Relaxed structures from a DFT study of C at the Σ13 (510)[001] symmetric tilt grain boundary in bcc Mo

They can include metastable forms and reference structures, such as a clean host or a free molecule. Learned potentials proposed many of the starting structures, and made any amorphous part.

A periodic cell (1 C and 126 Mo atoms), relaxed in r2SCAN with the first 18 atoms held:
127
Lattice="4.7262 8.0329 0 -4.7262 8.0329 0 0 0 26.3832" pbc="T T T"
Mo -3.151 6.823 0
Mo 0 6.823 0
Mo 3.151 6.823 0
Mo -3.151 9.971 0
Mo 0 9.97 0
Mo 3.151 9.97 0
Mo 0 3.778 1.269
Mo -1.575 11.81 1.269
Mo 1.575 11.81 1.269
Mo 0 0.577 1.606
Mo -1.575 8.61 1.606
Mo 1.575 8.61 1.606
Mo 0 0.577 24.777
Mo -1.575 8.61 24.777
Mo 1.575 8.61 24.777
Mo 0 3.778 25.114
Mo -1.575 11.81 25.114
Mo 1.575 11.81 25.114
Mo -1.581 5.627 2.185
Mo 1.569 5.627 2.187
Mo -0.008 13.66 2.185
Mo -3.16 10.488 2.974
Mo -0.01 10.488 2.969
Mo 3.142 10.488 2.969
Mo -3.161 7.4 3.441
Mo -0.011 7.4 3.443
Mo 3.14 7.4 3.441
Mo -0.017 4.339 4.167
Mo -1.593 12.372 4.167
Mo 1.558 12.37 4.161
Mo -0.016 1.21 4.721
Mo -1.595 9.243 4.723
Mo 1.557 9.242 4.722
Mo -1.595 6.167 5.321
Mo 1.554 6.164 5.325
Mo -0.021 14.199 5.321
Mo -1.602 3.074 5.972
Mo 1.548 3.077 5.993
Mo -0.03 11.108 5.973
Mo -3.177 8.014 6.57
Mo -0.029 8.011 6.568
Mo 3.124 8.007 6.562
Mo -0.029 4.931 7.217
Mo -1.61 12.964 7.216
Mo 1.544 12.969 7.192
Mo -0.032 1.821 7.805
Mo -1.614 9.86 7.818
Mo 1.537 9.871 7.808
Mo -1.613 6.781 8.436
Mo 1.538 6.797 8.427
Mo -0.028 14.807 8.433
Mo 1.527 3.643 9.048
Mo -1.62 3.675 8.986
Mo -0.044 11.703 8.992
Mo 3.118 8.607 9.624
Mo -3.183 8.604 9.68
Mo -0.045 8.618 9.652
Mo -3.202 5.545 10.218
Mo -0.01 5.543 10.279
Mo 3.055 5.525 10.278
Mo -0.131 2.279 10.88
Mo -1.614 10.364 10.921
Mo 1.501 10.438 10.882
Mo -1.6 7.47 11.588
Mo -0.02 15.495 11.587
C 1.547 5.77 11.709
Mo 1.574 7.815 11.666
Mo -1.682 4.186 11.924
Mo -0.046 12.202 11.933
Mo 1.365 3.761 12.173
Mo -3.146 6.094 13.183
Mo 0.025 6.123 13.177
Mo 3.131 6.082 13.166
Mo -3.103 9.255 13.32
Mo -0.015 9.329 13.361
Mo 3.204 9.315 13.357
Mo -1.467 4.306 14.456
Mo 0.064 12.329 14.474
Mo 1.679 4.317 14.553
Mo -1.54 7.468 14.822
Mo 1.618 7.487 14.837
Mo 0.034 15.495 14.815
Mo 0.076 2.424 15.415
Mo -1.501 10.453 15.439
Mo 1.647 10.478 15.416
Mo -3.096 5.59 16.179
Mo 0.045 5.607 16.183
Mo 3.216 5.614 16.195
Mo -3.106 8.667 16.671
Mo 0.048 8.678 16.676
Mo 3.197 8.683 16.67
Mo -1.53 3.706 17.376
Mo 1.618 3.698 17.393
Mo 0.048 11.74 17.386
Mo -1.538 6.825 17.955
Mo 1.614 6.83 17.956
Mo 0.04 14.859 17.954
Mo 0.036 1.863 18.543
Mo -1.538 9.896 18.549
Mo 1.614 9.9 18.544
Mo 0.033 4.961 19.197
Mo -1.541 12.995 19.199
Mo 1.61 12.993 19.196
Mo -3.119 8.043 19.806
Mo 0.031 8.044 19.807
Mo 3.181 8.046 19.806
Mo -1.546 3.097 20.408
Mo 1.605 3.095 20.412
Mo 0.03 11.129 20.41
Mo -1.551 6.19 21.069
Mo 1.6 6.192 21.067
Mo 0.026 14.224 21.068
Mo 0.02 1.231 21.654
Mo -1.555 9.263 21.655
Mo 1.596 9.264 21.654
Mo 0.02 4.354 22.222
Mo -1.556 12.387 22.222
Mo 1.595 12.386 22.222
Mo -3.139 7.413 22.938
Mo 0.012 7.413 22.939
Mo 3.163 7.414 22.939
Mo -3.14 10.495 23.413
Mo 0.011 10.496 23.413
Mo 3.162 10.497 23.413
Mo -1.569 5.632 24.199
Mo 1.583 5.631 24.198
Mo 0.007 13.665 24.199

A periodic cell (1 C and 126 Mo atoms), relaxed in r2SCAN with the first 18 atoms held:
127
Lattice="4.7262 8.0329 0 -4.7262 8.0329 0 0 0 26.3832" pbc="T T T"
Mo -3.151 6.823 0
Mo 0 6.823 0
Mo 3.151 6.823 0
Mo -3.151 9.971 0
Mo 0 9.97 0
Mo 3.151 9.97 0
Mo 0 3.778 1.269
Mo -1.575 11.81 1.269
Mo 1.575 11.81 1.269
Mo 0 0.577 1.606
Mo -1.575 8.61 1.606
Mo 1.575 8.61 1.606
Mo 0 0.577 24.777
Mo -1.575 8.61 24.777
Mo 1.575 8.61 24.777
Mo 0 3.778 25.114
Mo -1.575 11.81 25.114
Mo 1.575 11.81 25.114
Mo -1.576 5.632 2.181
Mo 1.574 5.632 2.18
Mo -0.001 13.665 2.185
Mo -3.152 10.498 2.975
Mo -0.001 10.495 2.973
Mo 3.15 10.498 2.975
Mo -3.152 7.411 3.444
Mo -0.001 7.41 3.445
Mo 3.15 7.411 3.444
Mo -0.002 4.351 4.171
Mo -1.578 12.384 4.162
Mo 1.574 12.384 4.162
Mo -0.002 1.234 4.737
Mo -1.578 9.266 4.727
Mo 1.573 9.266 4.727
Mo -1.579 6.188 5.313
Mo 1.575 6.189 5.313
Mo -0.002 14.223 5.311
Mo -1.577 3.098 5.997
Mo 1.569 3.099 5.997
Mo -0.004 11.128 5.985
Mo -3.158 8.04 6.568
Mo 3.152 8.039 6.568
Mo -0.004 8.05 6.571
Mo -0.005 4.975 7.2
Mo -1.578 12.986 7.181
Mo 1.569 12.987 7.18
Mo -0.006 1.832 7.834
Mo -1.581 9.895 7.834
Mo 1.569 9.894 7.833
Mo -1.602 6.832 8.402
Mo 1.591 6.833 8.401
Mo -0.005 14.835 8.423
Mo -0.006 11.745 9.012
Mo -1.544 3.69 9.051
Mo 1.533 3.69 9.052
Mo -3.146 8.636 9.696
Mo 3.134 8.636 9.691
Mo -0.006 8.728 9.702
Mo -3.155 5.573 10.204
Mo 3.141 5.575 10.204
Mo -0.005 5.895 10.21
C -0.011 3.917 10.521
Mo -1.579 10.41 10.985
Mo 1.557 10.41 10.985
Mo -0.013 2.053 11.21
Mo -1.606 7.497 11.638
Mo 1.606 7.497 11.637
Mo -0.001 15.372 11.573
Mo -1.61 4.241 11.901
Mo 1.584 4.242 11.9
Mo -0.014 12.247 11.918
Mo -3.157 6.068 13.213
Mo 0.004 6.106 13.201
Mo 3.162 6.066 13.213
Mo -3.139 9.199 13.315
Mo 3.139 9.194 13.329
Mo 0.001 9.252 13.256
Mo -1.55 4.239 14.448
Mo 1.58 4.237 14.449
Mo 0.016 12.263 14.454
Mo -1.566 7.426 14.834
Mo 1.581 7.424 14.835
Mo 0.007 15.458 14.823
Mo 0.011 2.384 15.408
Mo -1.564 10.429 15.42
Mo 1.587 10.428 15.418
Mo -3.138 5.547 16.183
Mo 3.156 5.546 16.183
Mo 0.009 5.551 16.179
Mo -3.143 8.634 16.671
Mo 0.007 8.64 16.662
Mo 3.157 8.633 16.672
Mo -1.568 3.668 17.373
Mo 1.582 3.668 17.373
Mo 0.007 11.701 17.374
Mo 0.006 14.822 17.949
Mo -1.568 6.791 17.952
Mo 1.58 6.79 17.952
Mo 0.006 1.835 18.539
Mo -1.57 9.869 18.542
Mo 1.582 9.869 18.542
Mo 0.005 4.932 19.192
Mo -1.57 12.966 19.195
Mo 1.581 12.966 19.195
Mo -3.146 8.018 19.801
Mo 0.005 8.02 19.799
Mo 3.156 8.018 19.801
Mo -1.57 3.073 20.404
Mo 1.581 3.073 20.404
Mo 0.005 11.106 20.404
Mo -1.57 6.17 21.065
Mo 1.581 6.17 21.066
Mo 0.005 14.202 21.064
Mo 0.004 1.212 21.65
Mo -1.571 9.246 21.652
Mo 1.58 9.246 21.652
Mo 0.003 4.339 22.22
Mo -1.572 12.371 22.22
Mo 1.579 12.371 22.22
Mo -3.148 7.404 22.936
Mo 0.002 7.404 22.936
Mo 3.153 7.403 22.937
Mo -3.148 10.487 23.411
Mo 0.003 10.488 23.412
Mo 3.153 10.488 23.412
Mo -1.574 5.628 24.197
Mo 1.577 5.628 24.197
Mo 0.002 13.661 24.197

A periodic cell (1 C and 126 Mo atoms), relaxed in r2SCAN with the first 18 atoms held:
127
Lattice="4.7262 8.0329 0 -4.7262 8.0329 0 0 0 26.3832" pbc="T T T"
Mo -3.151 6.823 0
Mo 0 6.823 0
Mo 3.151 6.823 0
Mo -3.151 9.971 0
Mo 0 9.97 0
Mo 3.151 9.97 0
Mo 0 3.778 1.269
Mo -1.575 11.81 1.269
Mo 1.575 11.81 1.269
Mo 0 0.577 1.606
Mo -1.575 8.61 1.606
Mo 1.575 8.61 1.606
Mo 0 0.577 24.777
Mo -1.575 8.61 24.777
Mo 1.575 8.61 24.777
Mo 0 3.778 25.114
Mo -1.575 11.81 25.114
Mo 1.575 11.81 25.114
Mo -1.576 5.629 2.185
Mo 1.575 5.627 2.186
Mo 0 13.662 2.185
Mo -3.152 10.491 2.977
Mo -0.002 10.489 2.97
Mo 3.152 10.489 2.97
Mo 0 7.403 3.443
Mo 3.15 7.404 3.442
Mo -3.151 7.407 3.45
Mo 0.001 4.34 4.168
Mo -1.577 12.373 4.167
Mo 1.575 12.376 4.162
Mo 0 1.221 4.735
Mo -1.577 9.254 4.736
Mo 1.575 9.251 4.727
Mo -1.577 6.174 5.317
Mo 1.575 6.167 5.321
Mo 0 14.207 5.316
Mo -1.575 3.077 5.974
Mo 1.575 3.075 6.007
Mo -0.001 11.11 5.974
Mo -3.152 8.029 6.596
Mo -0.001 8.015 6.561
Mo 3.15 8.015 6.56
Mo 0.001 4.931 7.198
Mo -1.578 12.964 7.197
Mo 1.575 12.977 7.187
Mo 1.573 9.871 7.829
Mo -0.015 1.84 7.852
Mo -1.565 9.873 7.853
Mo -1.577 6.796 8.417
Mo 1.575 6.761 8.424
Mo 0.001 14.828 8.416
Mo -1.593 3.69 8.995
Mo 0.015 11.724 8.993
Mo 1.574 3.624 9.091
Mo 0.024 8.581 9.633
Mo 3.124 8.579 9.631
Mo -3.152 8.688 9.764
Mo -3.152 5.615 10.193
Mo -0.013 5.555 10.217
Mo 3.158 5.555 10.216
Mo 1.571 10.394 11.007
Mo -0.408 2.328 11.068
C -3.157 10.383 11.131
Mo -1.178 10.367 11.062
Mo -1.547 7.481 11.574
Mo 1.578 7.465 11.571
Mo -0.026 15.512 11.573
Mo 1.568 4.285 11.914
Mo 0.052 12.424 11.948
Mo -1.643 4.389 11.951
Mo -0.001 6.139 13.209
Mo 3.156 6.138 13.21
Mo -3.148 6.179 13.214
Mo -3.149 9.339 13.164
Mo 0.015 9.255 13.327
Mo 3.138 9.252 13.334
Mo 1.585 4.291 14.444
Mo -1.555 4.288 14.475
Mo 0.002 12.322 14.474
Mo -1.565 7.491 14.822
Mo 1.581 7.468 14.828
Mo 0.002 15.523 14.822
Mo 0.01 2.434 15.408
Mo -1.569 10.469 15.409
Mo 1.584 10.468 15.412
Mo -3.144 5.602 16.178
Mo 0.009 5.596 16.182
Mo 3.154 5.595 16.182
Mo -3.146 8.681 16.661
Mo 0.004 8.681 16.674
Mo 3.156 8.68 16.675
Mo -1.572 3.709 17.376
Mo 1.581 3.706 17.369
Mo 0.006 11.742 17.376
Mo -1.57 6.83 17.947
Mo 1.58 6.827 17.95
Mo 0.004 14.863 17.946
Mo 0.003 1.871 18.538
Mo -1.571 9.905 18.538
Mo 1.579 9.903 18.537
Mo 0.003 4.965 19.192
Mo -1.571 12.999 19.192
Mo 1.58 12.999 19.191
Mo -3.147 8.049 19.798
Mo 0.003 8.047 19.802
Mo 3.155 8.047 19.802
Mo -1.571 3.1 20.404
Mo 1.579 3.1 20.403
Mo 0.004 11.132 20.404
Mo -1.572 6.193 21.062
Mo 1.579 6.193 21.064
Mo 0.004 14.226 21.062
Mo 0.004 1.232 21.65
Mo -1.573 9.266 21.651
Mo 1.579 9.266 21.65
Mo 0.003 4.356 22.218
Mo -1.572 12.389 22.218
Mo 1.579 12.389 22.219
Mo -3.148 7.416 22.936
Mo 0.002 7.415 22.935
Mo 3.153 7.415 22.936
Mo -3.149 10.499 23.411
Mo 0.002 10.498 23.411
Mo 3.153 10.498 23.411
Mo -1.574 5.633 24.196
Mo 1.577 5.633 24.197
Mo 0.001 13.666 24.196

A periodic cell (1 C and 126 Mo atoms), relaxed in r2SCAN with the first 18 atoms held:
127
Lattice="4.7262 8.0329 0 -4.7262 8.0329 0 0 0 26.3832" pbc="T T T"
Mo -3.151 6.823 0
Mo 0 6.823 0
Mo 3.151 6.823 0
Mo -3.151 9.971 0
Mo 0 9.97 0
Mo 3.151 9.97 0
Mo 0 3.778 1.269
Mo -1.575 11.81 1.269
Mo 1.575 11.81 1.269
Mo 0 0.577 1.606
Mo -1.575 8.61 1.606
Mo 1.575 8.61 1.606
Mo 0 0.577 24.777
Mo -1.575 8.61 24.777
Mo 1.575 8.61 24.777
Mo 0 3.778 25.114
Mo -1.575 11.81 25.114
Mo 1.575 11.81 25.114
Mo -1.577 5.628 2.179
Mo 1.575 5.632 2.151
Mo 0.001 13.662 2.177
Mo -3.152 10.486 2.969
Mo -0.001 10.49 2.967
Mo 3.15 10.489 2.967
Mo -3.151 7.406 3.442
Mo -0.004 7.403 3.427
Mo 3.154 7.402 3.427
Mo -0.004 4.337 4.154
Mo -1.575 12.37 4.154
Mo 1.574 12.376 4.162
Mo 0.003 1.22 4.723
Mo -1.582 9.253 4.723
Mo 1.574 9.255 4.712
Mo 1.574 6.161 5.238
Mo -1.583 6.173 5.31
Mo 0.004 14.206 5.31
Mo -1.582 3.079 5.98
Mo 1.572 3.076 5.979
Mo 0 11.113 5.981
Mo -0.027 8.041 6.539
Mo 3.172 8.041 6.539
Mo -3.153 8.028 6.587
Mo -0.027 4.915 7.178
Mo -1.555 12.947 7.178
Mo 1.572 12.974 7.205
Mo 0.001 1.842 7.846
Mo -1.586 9.875 7.845
Mo 1.57 9.884 7.817
Mo 1.571 6.75 8.135
Mo -1.587 6.796 8.434
Mo 0.002 14.828 8.434
Mo -1.581 3.675 9.027
Mo 1.57 3.688 9.018
Mo -0.005 11.707 9.028
Mo 0.021 8.631 9.709
Mo 3.119 8.634 9.708
Mo -3.156 8.656 9.727
C 1.57 7.147 10.093
Mo -3.158 5.575 10.228
Mo 0.039 5.625 10.237
Mo 3.096 5.627 10.238
Mo -0.012 2.409 10.975
Mo -1.582 10.443 10.975
Mo 1.566 10.469 10.978
Mo -1.584 7.481 11.608
Mo 0.005 15.514 11.609
Mo -1.579 4.246 11.944
Mo -0.022 12.28 11.945
Mo 1.561 4.211 11.969
Mo 1.574 7.763 11.985
Mo -3.149 6.114 13.203
Mo -0.017 6.116 13.234
Mo 3.172 6.115 13.233
Mo -3.149 9.281 13.175
Mo -0.053 9.342 13.402
Mo 3.205 9.34 13.401
Mo -1.573 4.292 14.492
Mo 1.59 4.281 14.484
Mo 0.025 12.324 14.493
Mo -1.573 7.48 14.837
Mo 0.012 15.513 14.836
Mo 1.582 7.439 14.931
Mo 0.011 2.43 15.439
Mo -1.566 10.463 15.442
Mo 1.586 10.462 15.45
Mo -3.144 5.591 16.201
Mo 0.006 5.584 16.209
Mo 3.161 5.585 16.209
Mo -3.144 8.671 16.685
Mo 0.003 8.671 16.699
Mo 3.161 8.671 16.699
Mo -1.57 3.703 17.4
Mo 1.581 3.695 17.39
Mo 0.007 11.736 17.401
Mo -1.57 6.823 17.966
Mo 1.581 6.818 17.985
Mo 0.006 14.856 17.966
Mo 0.004 1.863 18.56
Mo -1.571 9.896 18.561
Mo 1.58 9.898 18.561
Mo 0.004 4.959 19.211
Mo -1.571 12.992 19.211
Mo 1.58 12.993 19.212
Mo -3.145 8.042 19.814
Mo 0.004 8.041 19.819
Mo 3.157 8.041 19.819
Mo -1.571 3.092 20.42
Mo 1.58 3.092 20.415
Mo 0.006 11.126 20.42
Mo -1.572 6.187 21.077
Mo 1.58 6.187 21.082
Mo 0.005 14.22 21.077
Mo 0.004 1.227 21.662
Mo -1.572 9.26 21.663
Mo 1.579 9.261 21.663
Mo 0.004 4.352 22.23
Mo -1.572 12.385 22.229
Mo 1.579 12.386 22.231
Mo -3.148 7.412 22.944
Mo 0.002 7.412 22.946
Mo 3.154 7.412 22.946
Mo -3.148 10.494 23.416
Mo 0.002 10.495 23.418
Mo 3.154 10.495 23.418
Mo -1.574 5.632 24.204
Mo 1.577 5.631 24.205
Mo 0.002 13.665 24.203

A periodic cell (1 C and 125 Mo atoms), relaxed in r2SCAN with the first 18 atoms held:
126
Lattice="4.7262 8.0329 0 -4.7262 8.0329 0 0 0 26.3832" pbc="T T T"
Mo -3.151 6.823 0
Mo 0 6.823 0
Mo 3.151 6.823 0
Mo -3.151 9.971 0
Mo 0 9.97 0
Mo 3.151 9.97 0
Mo 0 3.778 1.269
Mo -1.575 11.81 1.269
Mo 1.575 11.81 1.269
Mo 0 0.577 1.606
Mo -1.575 8.61 1.606
Mo 1.575 8.61 1.606
Mo 0 0.577 24.777
Mo -1.575 8.61 24.777
Mo 1.575 8.61 24.777
Mo 0 3.778 25.114
Mo -1.575 11.81 25.114
Mo 1.575 11.81 25.114
Mo -1.575 5.63 2.211
Mo 1.577 5.629 2.207
Mo 0 13.663 2.21
Mo -3.15 10.499 2.992
Mo 0 10.496 2.985
Mo 3.153 10.497 2.985
Mo -3.149 7.413 3.467
Mo 0.001 7.412 3.471
Mo 3.152 7.413 3.471
Mo 0.003 4.351 4.193
Mo -1.575 12.384 4.193
Mo 1.577 12.383 4.187
Mo 0.003 1.228 4.758
Mo -1.575 9.261 4.758
Mo 1.577 9.26 4.756
Mo -1.572 6.186 5.357
Mo 1.577 6.183 5.351
Mo 0 14.219 5.357
Mo -1.575 3.09 6.009
Mo 1.576 3.094 6.038
Mo 0.001 11.123 6.008
Mo -3.149 8.036 6.616
Mo 0.002 8.036 6.622
Mo 3.151 8.035 6.622
Mo 0.005 4.957 7.249
Mo -1.577 12.99 7.249
Mo 1.577 12.981 7.224
Mo 0.006 1.856 7.885
Mo -1.58 9.889 7.885
Mo 1.576 9.89 7.875
Mo -1.576 6.815 8.476
Mo 1.577 6.808 8.475
Mo 0.004 14.848 8.476
Mo -1.557 3.692 9.05
Mo -0.016 11.724 9.048
Mo 1.576 3.663 9.124
Mo -3.149 8.67 9.774
Mo -0.02 8.669 9.753
Mo 3.174 8.671 9.752
Mo -3.15 5.579 10.215
Mo 0.071 5.539 10.322
Mo 3.082 5.541 10.32
Mo 1.574 10.44 10.966
Mo 0.045 2.422 11.057
Mo -1.619 10.455 11.054
Mo -1.567 7.444 11.591
Mo 1.579 7.644 11.613
Mo 0 15.478 11.592
C 1.579 5.438 11.843
Mo -1.633 4.205 11.932
Mo 0.054 12.239 11.93
Mo -3.147 9.178 13.104
Mo -3.148 6.084 13.194
Mo 0.037 6.062 13.156
Mo 3.123 6.064 13.156
Mo -0.021 9.254 13.268
Mo 3.18 9.254 13.267
Mo 1.581 4.081 14.067
Mo -1.567 4.252 14.436
Mo 0.006 12.284 14.437
Mo -1.574 7.442 14.796
Mo 1.581 7.429 14.792
Mo 0.011 15.476 14.796
Mo 0.022 2.398 15.336
Mo -1.587 10.432 15.336
Mo 1.581 10.418 15.373
Mo 0.033 5.526 16.087
Mo 3.128 5.527 16.085
Mo -3.146 5.555 16.16
Mo -3.146 8.633 16.617
Mo 0.004 8.63 16.626
Mo 3.155 8.63 16.627
Mo 1.579 3.661 17.237
Mo -1.57 3.669 17.332
Mo 0.003 11.701 17.333
Mo -1.569 6.788 17.91
Mo 1.579 6.779 17.894
Mo 0.001 14.82 17.91
Mo 0.004 1.831 18.494
Mo -1.573 9.865 18.494
Mo 1.578 9.866 18.5
Mo 0.006 4.929 19.136
Mo -1.575 12.963 19.136
Mo 1.579 12.962 19.163
Mo -3.147 8.018 19.763
Mo 0.004 8.014 19.762
Mo 3.153 8.015 19.763
Mo -1.571 3.071 20.372
Mo 1.578 3.075 20.351
Mo 0.002 11.104 20.372
Mo -1.571 6.169 21.031
Mo 1.579 6.167 21.03
Mo 0.002 14.202 21.031
Mo 0.004 1.213 21.626
Mo -1.574 9.247 21.626
Mo 1.578 9.245 21.627
Mo 0.004 4.338 22.191
Mo -1.575 12.37 22.19
Mo 1.578 12.37 22.198
Mo -3.149 7.405 22.917
Mo 0.002 7.404 22.913
Mo 3.153 7.404 22.913
Mo -3.149 10.491 23.393
Mo 0.001 10.488 23.397
Mo 3.153 10.488 23.397
Mo -1.574 5.627 24.174
Mo 1.577 5.626 24.174
Mo 0 13.659 24.173

A slab (125 Mo atoms), relaxed in r2SCAN with the first 18 atoms held:
125
Lattice="4.7262 8.0329 0 -4.7262 8.0329 0 0 0 38.15" pbc="T T F"
Mo -0.001 0.581 16.855
Mo -1.576 8.614 16.855
Mo 1.574 8.614 16.855
Mo -0.001 3.778 17.191
Mo -1.576 11.811 17.191
Mo 1.574 11.811 17.191
Mo -3.152 6.834 18.464
Mo -0.001 6.834 18.464
Mo 3.15 6.834 18.464
Mo -3.152 9.975 18.459
Mo -0.001 9.975 18.459
Mo 3.15 9.975 18.459
Mo -0.001 3.777 19.731
Mo -1.576 11.809 19.731
Mo 1.574 11.809 19.731
Mo -0.001 0.579 20.065
Mo -1.576 8.612 20.065
Mo 1.574 8.612 20.065
Mo -1.577 4.216 6.505
Mo 1.574 4.217 6.506
Mo -0.002 12.249 6.505
Mo -1.577 7.395 7.108
Mo 1.574 7.392 7.108
Mo -0.003 15.427 7.108
Mo -0.002 2.525 7.527
Mo -1.577 10.558 7.527
Mo 1.574 10.558 7.527
Mo -3.152 5.576 8.118
Mo -0.002 5.576 8.119
Mo 3.149 5.576 8.119
Mo -3.152 8.631 8.734
Mo -0.002 8.631 8.734
Mo 3.149 8.631 8.734
Mo -1.577 3.688 9.407
Mo 1.574 3.688 9.407
Mo -0.002 11.721 9.407
Mo -1.577 6.792 10.054
Mo 1.574 6.792 10.054
Mo -0.002 14.825 10.054
Mo -0.002 1.838 10.616
Mo -1.577 9.871 10.616
Mo 1.574 9.871 10.616
Mo -0.002 4.945 11.226
Mo -1.577 12.978 11.226
Mo 1.574 12.978 11.226
Mo -3.152 8.027 11.87
Mo -0.001 8.027 11.87
Mo 3.149 8.027 11.87
Mo -1.577 3.086 12.464
Mo 1.574 3.086 12.464
Mo -0.001 11.119 12.464
Mo -1.577 6.179 13.14
Mo 1.574 6.179 13.14
Mo -0.001 14.212 13.14
Mo -0.001 1.226 13.719
Mo -1.577 9.259 13.719
Mo 1.574 9.259 13.719
Mo -0.001 4.348 14.28
Mo -1.577 12.381 14.28
Mo 1.574 12.381 14.28
Mo -3.152 7.411 15.007
Mo -0.001 7.411 15.007
Mo 3.15 7.411 15.007
Mo -3.152 10.495 15.479
Mo -0.001 10.495 15.479
Mo 3.15 10.495 15.479
Mo -1.576 5.631 16.269
Mo 1.574 5.631 16.269
Mo -0.001 13.665 16.268
Mo -1.576 5.63 20.657
Mo 1.574 5.63 20.657
Mo -0.001 13.664 20.653
Mo -3.152 10.497 21.439
Mo -0.001 10.497 21.438
Mo 3.15 10.497 21.439
Mo -3.152 7.411 21.915
Mo -0.001 7.409 21.906
Mo 3.15 7.411 21.915
Mo -0.001 4.348 22.644
Mo -1.576 12.381 22.639
Mo 1.574 12.381 22.639
Mo -0.001 1.225 23.194
Mo -1.577 9.259 23.203
Mo 1.575 9.259 23.203
Mo -1.577 6.183 23.799
Mo 1.574 6.183 23.799
Mo -0.001 14.217 23.79
Mo -1.575 3.093 24.462
Mo 1.573 3.094 24.462
Mo -0.001 11.13 24.462
Mo -3.152 8.028 25.044
Mo -0.001 8.027 25.028
Mo 3.15 8.028 25.044
Mo -0.001 4.95 25.695
Mo -1.577 12.978 25.677
Mo 1.575 12.978 25.677
Mo -0.001 1.859 26.296
Mo -1.575 9.881 26.307
Mo 1.573 9.881 26.307
Mo -1.567 6.791 26.917
Mo 1.565 6.791 26.917
Mo -0.001 14.834 26.909
Mo -1.572 3.701 27.529
Mo 1.57 3.701 27.529
Mo -0.001 11.73 27.534
Mo -0.001 8.627 28.104
Mo -3.144 8.657 28.115
Mo 3.142 8.657 28.115
Mo -3.148 5.541 28.736
Mo 3.145 5.541 28.736
Mo -0.001 5.556 28.811
Mo -0.001 2.469 29.447
Mo -1.571 10.492 29.427
Mo 1.568 10.492 29.427
Mo -1.577 7.436 30.029
Mo 1.574 7.436 30.029
Mo -0.001 15.447 30.034
Mo -1.667 4.371 30.537
Mo 1.664 4.371 30.537
Mo -0.001 12.43 30.598
Mo -0.001 9.225 31.045
Mo -3.193 9.244 31.055
Mo 3.19 9.245 31.055
Mo -3.145 6.11 31.623
Mo 3.142 6.11 31.623

A slab (1 C and 125 Mo atoms), relaxed in r2SCAN with the first 18 atoms held:
126
Lattice="4.7262 8.0329 0 -4.7262 8.0329 0 0 0 38.15" pbc="T T F"
Mo -0.001 0.581 16.855
Mo -1.576 8.614 16.855
Mo 1.574 8.614 16.855
Mo -0.001 3.778 17.191
Mo -1.576 11.811 17.191
Mo 1.574 11.811 17.191
Mo -3.152 6.834 18.464
Mo -0.001 6.834 18.464
Mo 3.15 6.834 18.464
Mo -3.152 9.975 18.459
Mo -0.001 9.975 18.459
Mo 3.15 9.975 18.459
Mo -0.001 3.777 19.731
Mo -1.576 11.81 19.731
Mo 1.574 11.81 19.731
Mo -0.001 0.579 20.065
Mo -1.576 8.612 20.065
Mo 1.574 8.612 20.065
Mo -1.576 4.218 6.505
Mo 1.574 4.219 6.505
Mo -0.001 12.251 6.505
Mo -1.576 7.396 7.108
Mo 1.575 7.393 7.107
Mo -0.002 15.428 7.107
Mo -0.001 2.526 7.527
Mo -1.576 10.559 7.527
Mo 1.574 10.559 7.526
Mo -3.152 5.578 8.118
Mo -0.001 5.577 8.118
Mo 3.15 5.577 8.118
Mo -3.152 8.632 8.733
Mo -0.001 8.632 8.733
Mo 3.15 8.632 8.733
Mo -1.576 3.69 9.406
Mo 1.575 3.689 9.406
Mo -0.001 11.723 9.406
Mo -1.576 6.794 10.054
Mo 1.575 6.793 10.054
Mo -0.001 14.826 10.054
Mo -0.001 1.839 10.616
Mo -1.576 9.872 10.616
Mo 1.574 9.872 10.616
Mo -0.001 4.946 11.225
Mo -1.576 12.979 11.225
Mo 1.575 12.979 11.225
Mo -3.152 8.028 11.87
Mo -0.001 8.028 11.87
Mo 3.15 8.028 11.87
Mo -1.576 3.087 12.464
Mo 1.575 3.087 12.464
Mo -0.001 11.12 12.464
Mo -1.576 6.18 13.14
Mo 1.574 6.18 13.14
Mo -0.001 14.213 13.14
Mo -0.001 1.227 13.719
Mo -1.576 9.26 13.718
Mo 1.574 9.26 13.719
Mo -0.001 4.349 14.279
Mo -1.577 12.382 14.279
Mo 1.575 12.382 14.279
Mo -3.152 7.411 15.007
Mo -0.001 7.411 15.007
Mo 3.15 7.411 15.007
Mo -3.152 10.495 15.479
Mo -0.001 10.495 15.479
Mo 3.15 10.495 15.479
Mo -1.576 5.632 16.269
Mo 1.574 5.632 16.269
Mo -0.001 13.665 16.269
Mo -1.575 5.63 20.654
Mo 1.573 5.63 20.654
Mo -0.001 13.664 20.659
Mo -3.152 10.497 21.436
Mo -0.001 10.497 21.439
Mo 3.15 10.497 21.436
Mo -3.151 7.411 21.914
Mo -0.001 7.41 21.907
Mo 3.15 7.411 21.914
Mo -0.001 4.349 22.647
Mo -1.576 12.381 22.637
Mo 1.575 12.381 22.637
Mo -0.001 1.224 23.186
Mo -1.578 9.259 23.203
Mo 1.576 9.259 23.203
Mo -1.576 6.182 23.792
Mo 1.574 6.182 23.792
Mo -0.001 14.219 23.798
Mo -1.576 3.091 24.458
Mo 1.574 3.091 24.458
Mo -0.001 11.128 24.467
Mo -3.148 8.027 25.047
Mo -0.001 8.026 25.031
Mo 3.147 8.027 25.047
Mo -0.001 4.957 25.697
Mo -1.574 12.977 25.675
Mo 1.572 12.977 25.676
Mo -0.001 1.849 26.267
Mo -1.569 9.885 26.314
Mo 1.568 9.885 26.314
Mo -1.569 6.798 26.913
Mo 1.568 6.798 26.913
Mo -0.001 14.829 26.921
Mo -1.599 3.719 27.524
Mo 1.597 3.719 27.524
Mo -0.001 11.729 27.55
Mo -3.126 8.637 28.125
Mo -0.001 8.619 28.11
Mo 3.124 8.637 28.125
Mo -3.152 5.545 28.743
Mo 3.151 5.545 28.743
Mo -0.001 5.546 28.802
Mo -0.001 2.446 29.256
Mo -1.574 10.492 29.458
Mo 1.573 10.492 29.458
Mo -1.583 7.415 30.032
Mo 1.582 7.416 30.032
Mo -0.001 15.466 30.057
Mo -1.529 4.299 30.625
Mo 1.527 4.299 30.625
Mo -0.001 12.466 30.602
Mo -0.001 9.219 31.061
Mo -3.29 9.413 31.114
Mo 3.288 9.413 31.114
C -0.001 2.96 31.401
Mo -3.117 6.172 31.623
Mo 3.116 6.172 31.623
